Relaxed point defects in Zr8Si (I4/mmm)

Each is one defect in a periodic cell, named by the atoms that it adds and removes. Nearby atoms may have rearranged, and its site needn't be the most stable one. Unless it was free, the lattice is the bulk crystal's, which may come from another functional.

One Zr vacancy (Si6Zr47), relaxed in r2SCAN:
53
Lattice="0 -9.5773 0 9.5773 0 0 0 0 12.8029" pbc="T T T"
Zr 6.402 -9.473 0.01
Zr 9.398 -6.406 0.008
Zr 6.128 -6.184 0.009
Zr 3.395 -3.451 0.009
Zr 0.105 -3.176 0.01
Zr 6.353 -3.225 0.01
Zr 3.172 -0.18 0.008
Si 0.001 0 0.009
Zr 4.659 -7.852 2.045
Zr 1.726 -4.919 2.045
Zr 8.064 -8.065 2.14
Zr 7.947 -4.755 2.146
Zr 4.823 -1.631 2.146
Zr 1.513 -1.514 2.14
Zr 8.074 -1.504 2.133
Zr 1.491 -8.087 2.162
Si 4.84 -4.738 2.192
Zr 3.135 -9.56 4.241
Zr 6.418 -9.528 4.244
Zr 0.018 -6.443 4.241
Zr 6.274 -6.28 4.242
Zr 3.298 -3.304 4.242
Zr 0.051 -3.16 4.244
Zr 6.335 -3.243 4.328
Si 9.573 -0.006 4.273
Zr 3.252 -6.326 4.35
Zr 1.504 -8.074 6.41
Zr 8.068 -8.058 6.411
Zr 4.828 -7.949 6.41
Zr 1.629 -4.75 6.41
Si 4.807 -4.771 6.41
Zr 7.946 -4.822 6.41
Zr 4.756 -1.632 6.41
Zr 1.52 -1.51 6.411
Zr 8.077 -1.501 6.409
Zr 3.253 -6.325 8.468
Zr 6.334 -3.244 8.493
Si 9.574 -0.004 8.547
Zr 3.135 -9.56 8.581
Zr 6.419 -9.529 8.576
Zr 0.018 -6.443 8.581
Zr 6.273 -6.279 8.577
Zr 3.299 -3.305 8.577
Zr 0.049 -3.159 8.576
Si 4.84 -4.738 10.628
Zr 1.489 -8.089 10.659
Zr 8.062 -8.064 10.681
Zr 7.947 -4.754 10.675
Zr 4.824 -1.631 10.675
Zr 1.514 -1.516 10.681
Zr 8.075 -1.503 10.689
Zr 4.663 -7.856 10.774
Zr 1.722 -4.915 10.774

One Si vacancy (Si5Zr48), relaxed in r2SCAN:
53
Lattice="0 -9.5773 0 9.5773 0 0 0 0 12.8029" pbc="T T T"
Zr 0 -6.351 0
Zr 3.255 -6.322 0
Zr 6.322 -6.322 0
Zr 3.255 -3.255 0
Zr 6.322 -3.255 0
Zr 0 -3.226 0
Zr 3.226 0 0
Zr 6.351 0 0
Zr 4.789 -7.914 2.14
Zr 1.663 -4.789 2.14
Si 4.789 -4.789 2.136
Zr 7.914 -4.789 2.14
Zr 4.789 -1.663 2.14
Zr 1.552 -8.026 2.16
Zr 8.026 -8.026 2.16
Zr 1.552 -1.552 2.16
Zr 8.026 -1.552 2.16
Si 0 0 4.231
Zr 0 -6.438 4.274
Zr 3.278 -6.299 4.266
Zr 6.299 -6.299 4.266
Zr 3.278 -3.278 4.266
Zr 6.299 -3.278 4.266
Zr 0 -3.139 4.274
Zr 3.139 0 4.274
Zr 6.438 0 4.274
Zr 1.508 -8.07 6.401
Zr 8.07 -8.07 6.401
Zr 4.789 -7.922 6.401
Zr 1.655 -4.789 6.401
Si 4.789 -4.789 6.401
Zr 7.922 -4.789 6.401
Zr 4.789 -1.655 6.401
Zr 1.508 -1.508 6.401
Zr 8.07 -1.508 6.401
Zr 0 -6.438 8.529
Zr 3.278 -6.299 8.537
Zr 6.299 -6.299 8.537
Zr 3.278 -3.278 8.537
Zr 6.299 -3.278 8.537
Zr 0 -3.139 8.529
Zr 3.139 0 8.529
Zr 6.438 0 8.529
Si 0 0 8.571
Zr 1.552 -8.026 10.643
Zr 8.026 -8.026 10.643
Zr 1.552 -1.552 10.643
Zr 8.026 -1.552 10.643
Zr 4.789 -7.914 10.663
Zr 1.663 -4.789 10.663
Si 4.789 -4.789 10.667
Zr 7.914 -4.789 10.663
Zr 4.789 -1.663 10.663
